Relaxed structures: Cmcm YSi(010) on Pm-3m Cu3Au(110)

5 cells of YSi(010) on 4 of Cu3Au(110), with [001] along [001]; the film is strained by −1.4% and −2.9% in the plane and +0.8% along its normal. The learned potential PET-MAD placed the film on the substrate, for up to three pairs of terminations. DFT then relaxed up to 6 Å on each side of the interface, with the rest of the substrate held and the rest of the film rigid, and the same atoms of each slab alone.

The interface (20 Au, 60 Cu, 30 Si and 30 Y atoms), relaxed in r2SCAN+rVV10:
140
Lattice="3.726 0 0 0 21.0772 0 0 0 40.32" pbc="T T F"
Cu 3.724 0 6.735
Au 0.001 2.634 6.66
Cu 3.724 5.269 6.735
Au 0.001 7.903 6.66
Cu 3.724 10.538 6.735
Au 0.001 13.173 6.66
Cu 3.724 15.808 6.735
Au 0.001 18.442 6.66
Cu 1.863 1.32 7.921
Cu 1.863 3.95 7.92
Cu 1.863 6.589 7.921
Cu 1.863 9.22 7.92
Cu 1.863 11.858 7.921
Cu 1.863 14.489 7.92
Cu 1.863 17.128 7.921
Cu 1.863 19.758 7.92
Au 0.002 -0.001 9.293
Cu 3.716 2.634 9.271
Au 0.002 5.269 9.293
Cu 3.716 7.904 9.271
Au 0.002 10.538 9.293
Cu 3.716 13.173 9.271
Au 0.002 15.807 9.293
Cu 3.716 18.442 9.271
Cu 1.863 1.324 10.572
Cu 1.863 3.948 10.574
Cu 1.863 6.593 10.572
Cu 1.863 9.217 10.574
Cu 1.863 11.863 10.572
Cu 1.863 14.487 10.574
Cu 1.863 17.132 10.572
Cu 1.863 19.756 10.574
Cu 0 0 11.887
Au 0 2.635 11.887
Cu 0 5.269 11.887
Au 0 7.904 11.887
Cu 0 10.539 11.887
Au 0 13.173 11.887
Cu 0 15.808 11.887
Au 0 18.442 11.887
Cu 1.863 1.317 13.205
Cu 1.863 3.952 13.205
Cu 1.863 6.587 13.205
Cu 1.863 9.221 13.205
Cu 1.863 11.856 13.205
Cu 1.863 14.491 13.205
Cu 1.863 17.125 13.205
Cu 1.863 19.76 13.205
Au 0 0.018 14.517
Cu 0 2.628 14.547
Au 0 5.269 14.515
Cu 0 7.911 14.547
Au 0 10.521 14.517
Cu 0 13.198 14.508
Au 0 15.808 14.536
Cu 0 18.418 14.508
Cu 1.863 11.925 15.681
Cu 1.863 19.69 15.681
Cu 1.863 3.923 15.829
Cu 1.863 6.617 15.828
Cu 1.863 1.305 15.898
Cu 1.863 9.235 15.899
Cu 1.863 14.533 15.875
Cu 1.863 17.082 15.877
Cu 0 5.27 17.135
Cu 3.725 0.036 17.173
Cu 0 10.504 17.174
Au 0 13.201 17.154
Au 0 18.417 17.154
Au 0 2.618 17.267
Au 0 7.922 17.267
Cu 0 15.809 17.29
Cu 1.863 11.747 18.064
Cu 1.863 19.871 18.063
Cu 1.863 4.095 18.352
Cu 1.863 6.445 18.351
Cu 1.863 1.195 18.628
Cu 1.863 9.345 18.628
Cu 1.863 14.389 18.555
Cu 1.863 17.231 18.557
Y 0 11.577 20.126
Y 0 20.039 20.125
Y 3.726 3.077 20.213
Y 3.725 7.462 20.213
Y 0 15.808 20.225
Si 1.863 5.27 20.748
Si 1.863 13.705 20.944
Si 1.863 17.912 20.945
Si 1.863 1.025 21.029
Si 1.863 9.513 21.029
Si 3.725 5.269 22.37
Si 3.725 13.713 22.497
Si 3.725 17.903 22.497
Si 3.725 1.053 22.559
Si 3.725 9.486 22.559
Y 1.863 3.188 23.232
Y 1.863 7.351 23.232
Y 1.863 11.61 23.227
Y 1.863 20.007 23.227
Y 1.863 15.808 23.261
Y 3.725 1.054 25.519
Y 3.725 5.27 25.519
Y 3.725 9.485 25.519
Y 3.725 13.7 25.519
Y 3.725 17.916 25.519
Si 1.863 3.162 26.226
Si 1.863 7.377 26.226
Si 1.863 11.593 26.226
Si 1.863 15.808 26.226
Si 1.863 20.023 26.226
Si 0 3.162 27.815
Si 0 7.377 27.815
Si 0 11.593 27.815
Si 0 15.808 27.815
Si 0 20.023 27.815
Y 1.863 1.054 28.523
Y 1.863 5.27 28.523
Y 1.863 9.485 28.523
Y 1.863 13.701 28.523
Y 1.863 17.916 28.523
Y 3.724 3.162 30.802
Y 3.724 7.377 30.802
Y 3.724 11.593 30.802
Y 3.724 15.808 30.802
Y 3.724 20.024 30.802
Si 1.859 1.056 31.528
Si 1.859 5.272 31.528
Si 1.859 9.487 31.528
Si 1.859 13.702 31.528
Si 1.859 17.918 31.528
Si 3.721 1.058 33.1
Si 3.721 5.274 33.1
Si 3.721 9.489 33.1
Si 3.721 13.705 33.1
Si 3.721 17.92 33.1
Y 1.857 3.168 33.754
Y 1.857 7.384 33.754
Y 1.857 11.599 33.754
Y 1.857 15.815 33.754
Y 1.857 20.03 33.754

The strained slab of Cmcm YSi(010) alone (30 Si and 30 Y atoms), relaxed in r2SCAN+rVV10:
60
Lattice="3.726 0 0 0 21.0772 0 0 0 26.88" pbc="T T F"
Y 3.723 3.163 6.696
Y 3.723 7.378 6.696
Y 3.723 11.594 6.696
Y 3.723 15.809 6.696
Y 3.723 20.024 6.696
Si 1.86 1.055 7.335
Si 1.86 5.271 7.335
Si 1.86 9.486 7.335
Si 1.86 13.701 7.335
Si 1.86 17.917 7.335
Si 3.723 1.054 8.932
Si 3.723 5.27 8.932
Si 3.723 9.485 8.932
Si 3.723 13.701 8.932
Si 3.723 17.916 8.932
Y 1.86 3.162 9.626
Y 1.86 7.377 9.626
Y 1.86 11.593 9.626
Y 1.86 15.808 9.626
Y 1.86 20.024 9.626
Y 3.724 1.053 11.938
Y 3.724 5.268 11.938
Y 3.724 9.484 11.938
Y 3.724 13.699 11.938
Y 3.724 17.915 11.938
Si 1.862 3.16 12.646
Si 1.862 7.376 12.646
Si 1.862 11.591 12.646
Si 1.862 15.807 12.646
Si 1.862 20.022 12.646
Si 3.725 3.16 14.235
Si 3.725 7.376 14.235
Si 3.725 11.591 14.235
Si 3.725 15.807 14.235
Si 3.725 20.022 14.235
Y 1.862 1.053 14.942
Y 1.862 5.268 14.942
Y 1.862 9.484 14.942
Y 1.862 13.699 14.942
Y 1.862 17.915 14.942
Y 3.723 3.16 17.222
Y 3.723 7.376 17.222
Y 3.723 11.591 17.222
Y 3.723 15.807 17.222
Y 3.723 20.022 17.222
Si 1.858 1.055 17.948
Si 1.858 5.27 17.948
Si 1.858 9.486 17.948
Si 1.858 13.701 17.948
Si 1.858 17.916 17.948
Si 3.72 1.057 19.52
Si 3.72 5.272 19.52
Si 3.72 9.488 19.52
Si 3.72 13.703 19.52
Si 3.72 17.919 19.52
Y 1.856 3.167 20.174
Y 1.856 7.382 20.174
Y 1.856 11.598 20.174
Y 1.856 15.813 20.174
Y 1.856 20.028 20.174

The interface (20 Au, 60 Cu, 30 Si and 30 Y atoms), relaxed in r2SCAN+rVV10:
140
Lattice="3.726 0 0 0 21.0772 0 0 0 40.32" pbc="T T F"
Cu 1.862 1.419 6.645
Cu 1.863 3.848 6.645
Cu 1.862 6.688 6.645
Cu 1.863 9.117 6.645
Cu 1.862 11.957 6.645
Cu 1.863 14.386 6.645
Cu 1.862 17.227 6.645
Cu 1.863 19.656 6.645
Au 0 -0.001 7.677
Cu 3.725 2.635 7.732
Au 0 5.269 7.677
Cu 3.725 7.904 7.732
Au 0 10.538 7.677
Cu 3.725 13.173 7.732
Au 0 15.807 7.677
Cu 3.725 18.443 7.732
Cu 1.863 1.297 9.109
Cu 1.863 3.973 9.111
Cu 1.863 6.566 9.109
Cu 1.863 9.242 9.111
Cu 1.863 11.836 9.109
Cu 1.863 14.512 9.111
Cu 1.863 17.105 9.109
Cu 1.863 19.781 9.111
Cu 3.725 0 10.367
Au 0.001 2.634 10.389
Cu 3.725 5.269 10.367
Au 0.001 7.904 10.389
Cu 3.725 10.539 10.367
Au 0.001 13.173 10.389
Cu 3.725 15.808 10.367
Au 0.001 18.442 10.389
Cu 1.863 1.317 11.688
Cu 1.863 3.952 11.688
Cu 1.863 6.587 11.688
Cu 1.863 9.221 11.688
Cu 1.863 11.856 11.688
Cu 1.863 14.491 11.688
Cu 1.863 17.125 11.688
Cu 1.863 19.76 11.688
Au 0 0 13.005
Cu 0 2.635 13.005
Au 0 5.269 13.005
Cu 0 7.904 13.005
Au 0 10.539 13.005
Cu 0 13.173 13.005
Au 0 15.808 13.005
Cu 0 18.442 13.005
Cu 1.863 1.305 14.347
Cu 1.863 3.918 14.329
Cu 1.863 6.62 14.329
Cu 1.863 9.232 14.345
Cu 1.863 11.841 14.304
Cu 1.863 14.531 14.32
Cu 1.863 17.086 14.318
Cu 1.863 19.778 14.305
Cu 0.001 5.269 15.519
Au 3.726 13.194 15.539
Au 0 18.423 15.535
Au 0 2.592 15.694
Au 0 7.945 15.694
Cu 3.725 10.55 15.68
Cu 3.725 15.808 15.724
Cu 0 21.066 15.685
Cu 1.862 11.895 16.893
Cu 1.863 19.721 16.896
Cu 1.863 3.846 16.979
Cu 1.862 6.691 16.98
Cu 1.862 14.536 16.985
Cu 1.862 17.079 16.98
Cu 1.863 1.271 17.089
Cu 1.863 9.263 17.087
Au 3.725 5.269 18.001
Cu 3.725 13.216 18.038
Cu 3.725 18.396 18.029
Au 3.725 10.692 18.337
Au 3.725 20.921 18.348
Cu 3.725 2.681 18.462
Cu 3.725 7.859 18.468
Au 3.725 15.809 18.495
Y 1.862 5.284 20.143
Y 1.862 13.733 20.087
Y 1.862 17.914 20.082
Y 1.862 1.124 20.19
Y 1.862 9.438 20.19
Si 3.725 3.178 20.943
Si 3.725 7.385 20.947
Si 3.725 11.596 20.87
Si 3.725 20.047 20.88
Si 3.725 15.823 21.006
Si 1.862 11.589 22.428
Si 1.862 20.055 22.434
Si 1.862 3.167 22.501
Si 1.861 7.399 22.505
Si 1.862 15.822 22.51
Y 3.725 1.063 23.222
Y 3.725 5.282 23.192
Y 3.724 9.504 23.221
Y 3.724 13.696 23.183
Y 3.725 17.947 23.183
Y 1.862 3.176 25.49
Y 1.862 7.391 25.49
Y 1.862 11.607 25.49
Y 1.862 15.822 25.49
Y 1.862 20.038 25.49
Si 3.725 1.068 26.198
Si 3.725 5.283 26.198
Si 3.725 9.499 26.198
Si 3.725 13.714 26.198
Si 3.725 17.93 26.198
Si 1.862 1.068 27.787
Si 1.862 5.283 27.787
Si 1.862 9.499 27.787
Si 1.862 13.714 27.787
Si 1.862 17.93 27.787
Y 3.725 3.176 28.494
Y 3.725 7.391 28.494
Y 3.725 11.607 28.494
Y 3.725 15.822 28.494
Y 3.725 20.038 28.494
Y 1.86 1.068 30.774
Y 1.86 5.284 30.774
Y 1.86 9.499 30.774
Y 1.86 13.714 30.774
Y 1.86 17.93 30.774
Si 3.72 3.178 31.5
Si 3.72 7.393 31.5
Si 3.72 11.609 31.5
Si 3.72 15.824 31.5
Si 3.72 20.039 31.5
Si 1.857 3.18 33.071
Si 1.857 7.395 33.071
Si 1.857 11.611 33.071
Si 1.857 15.826 33.071
Si 1.857 20.042 33.071
Y 3.719 1.074 33.726
Y 3.719 5.29 33.726
Y 3.719 9.505 33.726
Y 3.719 13.721 33.726
Y 3.719 17.936 33.726
